Relaxed structures from a DFT study of these cases:
- the etch step (*Si)GeF3 + F2(g) → *SiF + GeF4(g) (F2 breaking the last Ge-Si back bond; once the site has reacted with 2 F2; Ge in place of the reacting Si atom) on Si(100)-(2×1), with one F on each dimer atom
- the etch step F2(g) → F (on a further Si and a further Si) + F (on a further Si), with the surface's Si-Si parted (the first reaction of F2 near the Ge-Si back bond of (*Si)GeF3; once the site has reacted with 2 F2; Ge in place of the reacting Si atom) on Si(100)-(2×1), with one F on each dimer atom

They can include metastable forms and reference structures, such as a clean host or a free molecule. Learned potentials proposed many of the starting structures, and made any amorphous part.

A slab (F12GeH16Si55), relaxed in r2SCAN+rVV10 with the first 32 atoms held:
84
Lattice="10.8715 0 0 0 10.8715 0 0 0 25" pbc="T T F"
H 0.806 0.806 6.004
H 6.24 0.804 6
H 1.912 1.912 6.004
H 7.35 1.914 6
H 3.523 3.523 6.004
H 8.957 3.522 6
H 4.63 4.63 6.004
H 10.068 4.632 6
H 0.804 6.24 6
H 6.241 6.241 6.004
H 1.914 7.35 6
H 7.348 7.348 6.004
H 3.522 8.957 6
H 8.959 8.959 6.004
H 4.632 10.068 6
H 10.066 10.066 6.004
Si 0 0 6.927
Si 5.436 0 6.927
Si 2.718 2.718 6.927
Si 8.154 2.718 6.927
Si 0 5.436 6.927
Si 5.436 5.436 6.927
Si 2.718 8.154 6.927
Si 8.154 8.154 6.927
Si 4.077 1.359 8.286
Si 9.513 1.359 8.286
Si 1.359 4.077 8.286
Si 6.795 4.077 8.286
Si 4.077 6.795 8.286
Si 9.513 6.795 8.286
Si 1.359 9.513 8.286
Si 6.795 9.513 8.286
Si 8.135 0.02 9.648
Si 5.457 2.704 9.643
Si 10.856 2.736 9.635
Si 2.697 5.462 9.644
Si 0.023 8.133 9.648
Si 5.424 8.156 9.645
Si 2.739 10.849 9.614
Si 8.158 5.425 9.664
Si 1.334 1.309 10.899
Si 4.05 4.06 10.93
Si 9.501 9.495 10.935
Si 6.742 6.763 10.995
Si 4.096 9.539 11.023
Si 6.803 1.378 11.069
Si 9.549 4.099 11.061
Si 1.385 6.814 11.081
Si 2.707 2.647 12.201
Si 5.355 5.374 12.347
Si 8.145 8.136 12.271
Si 10.864 10.853 12.267
Si 5.436 0.004 12.44
Si 8.18 2.754 12.436
Si 2.732 8.241 12.431
Si 0.038 5.452 12.482
Si 9.574 1.328 13.705
Si 3.996 1.385 13.708
Si 1.392 3.897 13.659
Si 6.784 4.148 13.746
Si 4.232 6.943 13.707
Si 9.489 6.871 13.737
Si 6.915 9.538 13.713
Si 1.309 9.59 13.764
F 2.646 4.474 14.556
Si 7.699 5.967 14.944
Si 6.069 7.753 14.926
Si 8.704 10.413 14.93
Si 2.209 0.514 14.98
Si 0.472 2.194 14.959
Si 5.452 2.691 15.009
Si 10.369 8.68 14.95
F 1.156 6.352 15.356
Ge 2.858 6.669 15.632
F 6.442 1.64 15.693
F 2.706 8.324 16.146
F 4.715 3.462 16.179
F 0.056 2.628 16.439
F 5.616 8.061 16.43
F 2.63 0.216 16.488
F 8.053 5.566 16.45
F 10.626 8.389 16.497
F 8.367 10.735 16.456
F 3.225 5.799 17.047

A slab (F12GeH16Si55), relaxed in r2SCAN+rVV10 with the first 32 atoms held:
84
Lattice="10.8715 0 0 0 10.8715 0 0 0 25" pbc="T T F"
H 0.806 0.806 6.004
H 6.24 0.804 6
H 1.912 1.912 6.004
H 7.35 1.914 6
H 3.523 3.523 6.004
H 8.957 3.522 6
H 4.63 4.63 6.004
H 10.068 4.632 6
H 0.804 6.24 6
H 6.241 6.241 6.004
H 1.914 7.35 6
H 7.348 7.348 6.004
H 3.522 8.957 6
H 8.959 8.959 6.004
H 4.632 10.068 6
H 10.066 10.066 6.004
Si 0 0 6.927
Si 5.436 0 6.927
Si 2.718 2.718 6.927
Si 8.154 2.718 6.927
Si 0 5.436 6.927
Si 5.436 5.436 6.927
Si 2.718 8.154 6.927
Si 8.154 8.154 6.927
Si 4.077 1.359 8.286
Si 9.513 1.359 8.286
Si 1.359 4.077 8.286
Si 6.795 4.077 8.286
Si 4.077 6.795 8.286
Si 9.513 6.795 8.286
Si 1.359 9.513 8.286
Si 6.795 9.513 8.286
Si 2.727 0.016 9.62
Si 8.125 0.023 9.647
Si 0 2.732 9.645
Si 2.7 5.447 9.646
Si 0.02 8.124 9.638
Si 5.431 8.156 9.637
Si 5.449 2.699 9.652
Si 8.159 5.418 9.657
Si 9.503 9.493 10.913
Si 1.38 1.375 10.968
Si 4.064 4.068 10.956
Si 6.748 6.754 10.984
Si 4.118 9.581 10.976
Si 6.788 1.371 11.081
Si 9.533 4.074 11.051
Si 1.377 6.797 11.065
Si 8.15 8.124 12.248
Si 10.864 10.856 12.228
Si 2.766 2.71 12.344
Si 2.747 8.272 12.317
Si 8.165 2.74 12.44
Si 5.355 5.399 12.363
Si -0.001 5.44 12.465
Si 5.427 10.866 12.469
Si 9.485 1.209 13.67
Si 1.256 3.872 13.719
Si 9.445 6.827 13.727
Si 4.122 6.96 13.663
Si 6.859 9.426 13.71
Si 1.313 9.559 13.669
Si 4.016 1.365 13.823
Si 6.764 4.121 13.767
F 2.841 6.506 14.604
Si 0.361 2.058 14.915
Si 10.417 8.609 14.885
Si 8.68 10.273 14.916
Si 2.16 0.446 14.968
Si 7.649 5.942 14.967
Si 5.948 7.671 14.961
Si 5.665 2.513 15.084
F 6.78 1.345 15.164
F 4.261 4.666 15.375
Ge 2.529 4.439 15.654
F 10.773 2.556 16.366
F 10.838 8.223 16.378
F 2.514 10.847 16.45
F 2.681 2.901 16.469
F 8.056 5.564 16.465
F 5.549 8.087 16.451
F 8.412 10.583 16.46
F 5.444 2.803 16.618
F 2.106 5.481 16.932

A slab (F12GeH16Si55), relaxed in r2SCAN+rVV10 with the first 32 atoms held:
84
Lattice="10.8715 0 0 0 10.8715 0 0 0 27.5" pbc="T T F"
H 0.806 0.806 6.004
H 6.24 0.804 6
H 1.912 1.912 6.004
H 7.35 1.914 6
H 3.523 3.523 6.004
H 8.957 3.522 6
H 4.63 4.63 6.004
H 10.068 4.632 6
H 0.804 6.24 6
H 6.241 6.241 6.004
H 1.914 7.35 6
H 7.348 7.348 6.004
H 3.522 8.957 6
H 8.959 8.959 6.004
H 4.632 10.068 6
H 10.066 10.066 6.004
Si 0 0 6.927
Si 5.436 0 6.927
Si 2.718 2.718 6.927
Si 8.154 2.718 6.927
Si 0 5.436 6.927
Si 5.436 5.436 6.927
Si 2.718 8.154 6.927
Si 8.154 8.154 6.927
Si 4.077 1.359 8.286
Si 9.513 1.359 8.286
Si 1.359 4.077 8.286
Si 6.795 4.077 8.286
Si 4.077 6.795 8.286
Si 9.513 6.795 8.286
Si 1.359 9.513 8.286
Si 6.795 9.513 8.286
Si 8.135 0.02 9.648
Si 5.456 2.704 9.643
Si 10.856 2.736 9.635
Si 2.696 5.462 9.644
Si 0.023 8.133 9.648
Si 5.423 8.156 9.645
Si 2.739 10.849 9.614
Si 8.158 5.425 9.664
Si 1.334 1.31 10.899
Si 4.049 4.06 10.93
Si 9.5 9.495 10.936
Si 6.742 6.764 10.995
Si 4.096 9.539 11.023
Si 6.803 1.378 11.069
Si 9.549 4.098 11.061
Si 1.384 6.814 11.082
Si 2.706 2.647 12.202
Si 5.355 5.375 12.347
Si 8.144 8.136 12.271
Si 10.863 10.853 12.267
Si 5.435 0.004 12.44
Si 8.179 2.754 12.436
Si 2.732 8.241 12.431
Si 0.038 5.452 12.483
Si 9.573 1.328 13.704
Si 3.995 1.385 13.708
Si 1.391 3.897 13.661
Si 6.783 4.148 13.746
Si 4.231 6.944 13.706
Si 9.488 6.871 13.737
Si 6.914 9.538 13.713
Si 1.308 9.59 13.764
F 2.644 4.474 14.558
Si 7.698 5.967 14.945
Si 6.068 7.753 14.927
Si 8.703 10.413 14.93
Si 2.208 0.513 14.981
Si 0.471 2.193 14.96
Si 5.451 2.691 15.009
Si 10.368 8.68 14.951
F 1.155 6.353 15.354
Ge 2.856 6.67 15.631
F 6.441 1.639 15.693
F 2.706 8.325 16.143
F 4.713 3.462 16.179
F 0.054 2.626 16.44
F 5.616 8.063 16.431
F 2.63 0.216 16.488
F 8.052 5.566 16.451
F 10.625 8.389 16.498
F 8.367 10.736 16.457
F 3.223 5.801 17.048

A slab (F14GeH16Si55), relaxed in r2SCAN+rVV10 with the first 32 atoms held:
86
Lattice="10.8715 0 0 0 10.8715 0 0 0 27.5" pbc="T T F"
H 0.806 0.806 6.004
H 6.24 0.804 6
H 1.912 1.912 6.004
H 7.35 1.914 6
H 3.523 3.523 6.004
H 8.957 3.522 6
H 4.63 4.63 6.004
H 10.068 4.632 6
H 0.804 6.24 6
H 6.241 6.241 6.004
H 1.914 7.35 6
H 7.348 7.348 6.004
H 3.522 8.957 6
H 8.959 8.959 6.004
H 4.632 10.068 6
H 10.066 10.066 6.004
Si 0 0 6.927
Si 5.436 0 6.927
Si 2.718 2.718 6.927
Si 8.154 2.718 6.927
Si 0 5.436 6.927
Si 5.436 5.436 6.927
Si 2.718 8.154 6.927
Si 8.154 8.154 6.927
Si 4.077 1.359 8.286
Si 9.513 1.359 8.286
Si 1.359 4.077 8.286
Si 6.795 4.077 8.286
Si 4.077 6.795 8.286
Si 9.513 6.795 8.286
Si 1.359 9.513 8.286
Si 6.795 9.513 8.286
Si 8.135 0.021 9.647
Si 5.456 2.704 9.644
Si 10.856 2.736 9.635
Si 2.697 5.461 9.644
Si 0.024 8.133 9.648
Si 5.423 8.156 9.645
Si 2.739 10.848 9.614
Si 8.157 5.426 9.663
Si 1.334 1.309 10.898
Si 4.05 4.061 10.933
Si 9.501 9.497 10.933
Si 6.74 6.764 10.994
Si 4.096 9.538 11.025
Si 6.802 1.378 11.071
Si 9.546 4.098 11.059
Si 1.386 6.813 11.082
Si 2.706 2.646 12.201
Si 8.143 8.14 12.265
Si 10.864 10.853 12.267
Si 5.436 0.003 12.442
Si 8.178 2.755 12.437
Si 5.356 5.377 12.351
Si 2.735 8.239 12.436
Si 0.035 5.451 12.477
Si 9.574 1.328 13.704
Si 3.995 1.385 13.708
Si 1.386 3.896 13.656
Si 4.238 6.945 13.717
Si 9.486 6.874 13.726
Si 6.915 9.535 13.714
Si 6.784 4.148 13.75
Si 1.308 9.59 13.765
F 2.64 4.479 14.548
Si 7.709 5.964 14.946
Si 6.075 7.754 14.94
Si 10.366 8.679 14.947
Si 8.703 10.414 14.928
Si 2.208 0.513 14.981
Si 0.471 2.194 14.96
Si 5.447 2.694 15.012
F 1.145 6.366 15.318
Ge 2.845 6.661 15.628
F 6.432 1.646 15.707
F 4.698 3.467 16.174
F 2.704 8.306 16.169
F 0.054 2.628 16.439
F 8.11 5.551 16.435
F 5.625 8.087 16.439
F 2.63 0.213 16.488
F 10.619 8.382 16.494
F 8.368 10.74 16.454
F 3.16 5.757 17.037
F 5.571 5.565 18.026
F 6.647 5.94 18.837

A slab (F14GeH16Si55), relaxed in r2SCAN+rVV10 with the first 32 atoms held:
86
Lattice="10.8715 0 0 0 10.8715 0 0 0 27.5" pbc="T T F"
H 0.806 0.806 6.004
H 6.24 0.804 6
H 1.912 1.912 6.004
H 7.35 1.914 6
H 3.523 3.523 6.004
H 8.957 3.522 6
H 4.63 4.63 6.004
H 10.068 4.632 6
H 0.804 6.24 6
H 6.241 6.241 6.004
H 1.914 7.35 6
H 7.348 7.348 6.004
H 3.522 8.957 6
H 8.959 8.959 6.004
H 4.632 10.068 6
H 10.066 10.066 6.004
Si 0 0 6.927
Si 5.436 0 6.927
Si 2.718 2.718 6.927
Si 8.154 2.718 6.927
Si 0 5.436 6.927
Si 5.436 5.436 6.927
Si 2.718 8.154 6.927
Si 8.154 8.154 6.927
Si 4.077 1.359 8.286
Si 9.513 1.359 8.286
Si 1.359 4.077 8.286
Si 6.795 4.077 8.286
Si 4.077 6.795 8.286
Si 9.513 6.795 8.286
Si 1.359 9.513 8.286
Si 6.795 9.513 8.286
Si 8.134 0.022 9.646
Si 5.456 2.704 9.645
Si 10.855 2.735 9.634
Si 2.699 5.461 9.644
Si 0.025 8.133 9.649
Si 5.422 8.156 9.645
Si 2.74 10.848 9.615
Si 8.156 5.426 9.663
Si 1.335 1.31 10.898
Si 4.052 4.061 10.934
Si 9.501 9.499 10.931
Si 6.739 6.764 10.993
Si 4.095 9.536 11.026
Si 6.802 1.377 11.072
Si 9.545 4.097 11.057
Si 1.389 6.813 11.082
Si 2.705 2.648 12.201
Si 8.139 8.144 12.26
Si 10.865 10.853 12.266
Si 5.435 0.001 12.444
Si 8.178 2.754 12.437
Si 5.358 5.376 12.355
Si 2.737 8.237 12.441
Si 0.035 5.451 12.472
Si 9.573 1.327 13.703
Si 3.994 1.385 13.708
Si 1.383 3.897 13.655
Si 4.241 6.941 13.724
Si 9.487 6.879 13.713
Si 6.913 9.532 13.718
Si 6.788 4.148 13.754
Si 1.308 9.59 13.765
F 2.632 4.482 14.552
Si 7.726 5.964 14.945
Si 6.08 7.746 14.947
Si 10.365 8.678 14.943
Si 8.702 10.413 14.927
Si 2.207 0.515 14.981
Si 0.468 2.194 14.959
Si 5.445 2.695 15.01
F 1.137 6.39 15.275
Ge 2.833 6.665 15.629
F 6.425 1.651 15.717
F 4.687 3.473 16.166
F 2.7 8.317 16.158
F 0.053 2.629 16.438
F 8.172 5.555 16.422
F 5.625 8.073 16.446
F 2.629 0.217 16.488
F 10.614 8.375 16.489
F 8.366 10.742 16.453
F 3.083 5.769 17.053
F 5.722 5.262 17.751
F 6.401 6.142 18.6

A slab (F10H16Si55), relaxed in r2SCAN+rVV10 with the first 32 atoms held:
81
Lattice="10.8715 0 0 0 10.8715 0 0 0 27.5" pbc="T T F"
H 0.806 0.806 6.004
H 6.24 0.804 6
H 1.912 1.912 6.004
H 7.35 1.914 6
H 3.523 3.523 6.004
H 8.958 3.522 6
H 4.63 4.63 6.004
H 10.068 4.632 6
H 0.804 6.24 6
H 6.241 6.241 6.004
H 7.348 7.348 6.004
H 1.914 7.35 6
H 3.522 8.958 6
H 8.959 8.959 6.004
H 4.632 10.068 6
H 10.066 10.066 6.004
Si 0 0 6.927
Si 5.436 0 6.927
Si 2.718 2.718 6.927
Si 8.154 2.718 6.927
Si 0 5.436 6.927
Si 5.436 5.436 6.927
Si 2.718 8.154 6.927
Si 8.154 8.154 6.927
Si 4.077 1.359 8.286
Si 9.513 1.359 8.286
Si 1.359 4.077 8.286
Si 6.795 4.077 8.286
Si 4.077 6.795 8.286
Si 9.513 6.795 8.286
Si 1.359 9.513 8.286
Si 6.795 9.513 8.286
Si 8.132 0.021 9.644
Si -0.001 2.725 9.645
Si 5.445 2.7 9.647
Si 8.173 5.415 9.617
Si 2.701 5.451 9.641
Si 0.026 8.125 9.642
Si 5.417 8.171 9.635
Si 2.724 0.01 9.67
Si 4.076 4.088 10.947
Si 6.826 6.809 10.905
Si 9.531 9.519 10.918
Si 1.39 1.428 11.017
Si 9.486 4.048 11.016
Si 6.775 1.352 11.068
Si 1.354 6.768 11.07
Si 4.067 9.497 11.054
Si 5.489 5.432 12.216
Si 8.16 8.172 12.246
Si 0.017 10.865 12.257
Si 8.154 2.707 12.44
Si 2.732 2.848 12.406
Si 10.805 5.405 12.404
Si 5.401 10.861 12.448
Si 2.723 8.125 12.457
Si 9.499 1.217 13.7
Si 6.771 4.146 13.713
Si 4.261 6.784 13.664
Si 9.445 6.837 13.692
Si 1.305 9.533 13.717
Si 6.843 9.463 13.708
Si 3.994 1.388 13.751
Si 1.141 3.966 13.818
F 3.572 5.691 14.62
Si 0.385 2.059 14.949
Si 7.673 5.946 14.942
Si 5.99 7.685 14.945
Si 10.37 8.615 14.904
Si 8.644 10.304 14.93
Si 2.187 0.447 14.952
Si 5.449 2.71 15.024
F 1.422 4.876 15.112
F 6.486 1.725 15.739
F 4.675 3.481 16.173
F 8.083 5.536 16.432
F 5.564 8.081 16.435
F 10.753 8.227 16.408
F 2.592 0.06 16.45
F 0.002 2.454 16.451
F 8.332 10.638 16.46

A slab (F10H16Si55), relaxed in r2SCAN+rVV10 with the first 32 atoms held:
81
Lattice="10.8715 0 0 0 10.8715 0 0 0 27.5" pbc="T T F"
H 0.806 0.806 6.004
H 6.24 0.804 6
H 1.912 1.912 6.004
H 7.35 1.914 6
H 3.523 3.523 6.004
H 8.958 3.522 6
H 4.63 4.63 6.004
H 10.068 4.632 6
H 0.804 6.24 6
H 6.241 6.241 6.004
H 7.348 7.348 6.004
H 1.914 7.35 6
H 3.522 8.958 6
H 8.959 8.959 6.004
H 4.632 10.068 6
H 10.066 10.066 6.004
Si 0 0 6.927
Si 5.436 0 6.927
Si 2.718 2.718 6.927
Si 8.154 2.718 6.927
Si 0 5.436 6.927
Si 5.436 5.436 6.927
Si 2.718 8.154 6.927
Si 8.154 8.154 6.927
Si 4.077 1.359 8.286
Si 9.513 1.359 8.286
Si 1.359 4.077 8.286
Si 6.795 4.077 8.286
Si 4.077 6.795 8.286
Si 9.513 6.795 8.286
Si 1.359 9.513 8.286
Si 6.795 9.513 8.286
Si 8.133 0.022 9.644
Si 5.454 2.71 9.648
Si 10.855 2.737 9.635
Si 2.703 5.453 9.642
Si 0.029 8.128 9.642
Si 5.43 8.155 9.644
Si 2.739 10.852 9.617
Si 8.145 5.429 9.67
Si 1.344 1.326 10.903
Si 4.065 4.078 10.948
Si 9.506 9.495 10.918
Si 6.726 6.763 11.018
Si 4.107 9.539 11.016
Si 6.802 1.38 11.069
Si 9.53 4.088 11.055
Si 1.387 6.801 11.07
Si 2.72 2.663 12.215
Si 10.853 10.866 12.246
Si 8.161 8.136 12.257
Si 5.448 0 12.441
Si 8.165 2.753 12.449
Si 5.305 5.422 12.407
Si 2.749 8.222 12.404
Si 0.03 5.432 12.458
Si 9.564 1.312 13.708
Si 4.007 1.383 13.712
Si 1.372 3.894 13.664
Si 9.493 6.849 13.718
Si 6.938 9.527 13.701
Si 1.317 9.581 13.692
Si 6.766 4.161 13.752
Si 4.186 7.013 13.819
F 2.474 4.582 14.612
Si 2.207 0.482 14.943
Si 0.471 2.166 14.947
Si 10.411 8.656 14.904
Si 8.724 10.383 14.93
Si 5.445 2.702 15.024
Si 7.707 5.968 14.953
Si 6.094 7.77 14.95
F 3.276 6.734 15.115
F 6.432 1.663 15.731
F 4.677 3.47 16.179
F 2.617 0.07 16.433
F 0.073 2.59 16.438
F 10.801 8.272 16.408
F 8.095 5.564 16.452
F 5.7 8.154 16.452
F 8.39 10.694 16.461

A slab (F14GeH16Si55), relaxed in r2SCAN+rVV10 with the first 32 atoms held:
86
Lattice="10.8715 0 0 0 10.8715 0 0 0 27.5" pbc="T T F"
H 0.806 0.806 6.004
H 6.24 0.804 6
H 1.912 1.912 6.004
H 7.35 1.914 6
H 3.523 3.523 6.004
H 8.957 3.522 6
H 4.63 4.63 6.004
H 10.068 4.632 6
H 0.804 6.24 6
H 6.241 6.241 6.004
H 1.914 7.35 6
H 7.348 7.348 6.004
H 3.522 8.957 6
H 8.959 8.959 6.004
H 4.632 10.068 6
H 10.066 10.066 6.004
Si 0 0 6.927
Si 5.436 0 6.927
Si 2.718 2.718 6.927
Si 8.154 2.718 6.927
Si 0 5.436 6.927
Si 5.436 5.436 6.927
Si 2.718 8.154 6.927
Si 8.154 8.154 6.927
Si 4.077 1.359 8.286
Si 9.513 1.359 8.286
Si 1.359 4.077 8.286
Si 6.795 4.077 8.286
Si 4.077 6.795 8.286
Si 9.513 6.795 8.286
Si 1.359 9.513 8.286
Si 6.795 9.513 8.286
Si 8.135 0.019 9.648
Si 5.456 2.704 9.642
Si 10.856 2.736 9.636
Si 2.695 5.462 9.644
Si 0.023 8.133 9.648
Si 5.424 8.157 9.645
Si 2.738 10.851 9.615
Si 8.16 5.425 9.664
Si 1.334 1.312 10.902
Si 4.046 4.058 10.928
Si 9.501 9.493 10.937
Si 6.744 6.764 10.993
Si 4.096 9.54 11.021
Si 6.803 1.379 11.067
Si 9.55 4.099 11.063
Si 1.381 6.812 11.083
Si 2.704 2.65 12.207
Si 5.356 5.373 12.338
Si 8.147 8.133 12.275
Si 10.863 10.852 12.267
Si 5.437 0.006 12.437
Si 8.181 2.753 12.435
Si 2.73 8.243 12.426
Si 0.037 5.451 12.489
Si 9.575 1.327 13.706
Si 3.996 1.384 13.708
Si 1.391 3.899 13.672
Si 6.779 4.146 13.74
Si 4.238 6.948 13.689
Si 9.487 6.867 13.749
Si 6.92 9.545 13.709
Si 1.307 9.588 13.763
F 2.641 4.477 14.572
Si 7.681 5.969 14.938
Si 6.067 7.763 14.913
Si 8.707 10.413 14.933
Si 2.21 0.509 14.979
Si 0.473 2.187 14.964
Si 5.452 2.69 15.008
Si 10.372 8.678 14.957
F 1.177 6.396 15.302
Ge 2.876 6.684 15.617
F 6.446 1.641 15.69
F 2.729 8.336 16.141
F 4.716 3.459 16.18
F 0.056 2.595 16.45
F 5.613 8.063 16.419
F 2.632 0.215 16.487
F 7.977 5.568 16.459
F 10.635 8.388 16.502
F 8.365 10.736 16.459
F 3.248 5.812 17.032
F 10.27 5.31 17.383
F 0.728 5.191 17.805

A slab (F14GeH16Si55), relaxed in r2SCAN+rVV10 with the first 32 atoms held:
86
Lattice="10.8715 0 0 0 10.8715 0 0 0 27.5" pbc="T T F"
H 0.806 0.806 6.004
H 6.24 0.804 6
H 1.912 1.912 6.004
H 7.35 1.914 6
H 3.523 3.523 6.004
H 8.957 3.522 6
H 4.63 4.63 6.004
H 10.068 4.632 6
H 0.804 6.24 6
H 6.241 6.241 6.004
H 1.914 7.35 6
H 7.348 7.348 6.004
H 3.522 8.957 6
H 8.959 8.959 6.004
H 4.632 10.068 6
H 10.066 10.066 6.004
Si 0 0 6.927
Si 5.436 0 6.927
Si 2.718 2.718 6.927
Si 8.154 2.718 6.927
Si 0 5.436 6.927
Si 5.436 5.436 6.927
Si 2.718 8.154 6.927
Si 8.154 8.154 6.927
Si 4.077 1.359 8.286
Si 9.513 1.359 8.286
Si 1.359 4.077 8.286
Si 6.795 4.077 8.286
Si 4.077 6.795 8.286
Si 9.513 6.795 8.286
Si 1.359 9.513 8.286
Si 6.795 9.513 8.286
Si 8.133 0.02 9.648
Si 5.456 2.703 9.643
Si 10.858 2.735 9.636
Si 2.696 5.46 9.644
Si 0.023 8.134 9.648
Si 5.423 8.158 9.644
Si 2.739 10.85 9.615
Si 8.16 5.425 9.664
Si 1.336 1.31 10.903
Si 4.047 4.055 10.931
Si 9.498 9.495 10.934
Si 6.743 6.767 10.991
Si 4.097 9.54 11.023
Si 6.799 1.377 11.071
Si 9.551 4.098 11.061
Si 1.385 6.814 11.08
Si 2.712 2.641 12.213
Si 5.352 5.381 12.337
Si 8.145 8.136 12.273
Si 10.859 10.855 12.265
Si 5.433 0.003 12.447
Si 8.177 2.755 12.432
Si 2.731 8.243 12.428
Si 0.043 5.452 12.483
Si 9.566 1.327 13.703
Si 3.996 1.377 13.73
Si 1.396 3.898 13.664
Si 6.779 4.157 13.73
Si 4.23 6.945 13.701
Si 9.493 6.87 13.737
Si 6.915 9.537 13.718
Si 1.304 9.591 13.757
F 2.649 4.464 14.569
Si 7.702 5.963 14.937
Si 6.072 7.745 14.92
Si 8.704 10.412 14.935
Si 2.189 0.512 14.986
Si 0.461 2.198 14.956
Si 5.483 2.68 15.001
Si 10.37 8.68 14.95
F 1.163 6.349 15.364
F 6.539 1.641 15.601
Ge 2.865 6.665 15.631
F 4.782 3.408 16.219
F 2.724 8.317 16.154
F 0.044 2.631 16.436
F 8.049 5.556 16.443
F 5.624 8.034 16.432
F 2.548 0.201 16.506
F 10.632 8.388 16.496
F 8.374 10.726 16.465
F 3.249 5.785 17.036
F 5.243 10.404 17.239
F 5.009 0.804 17.776
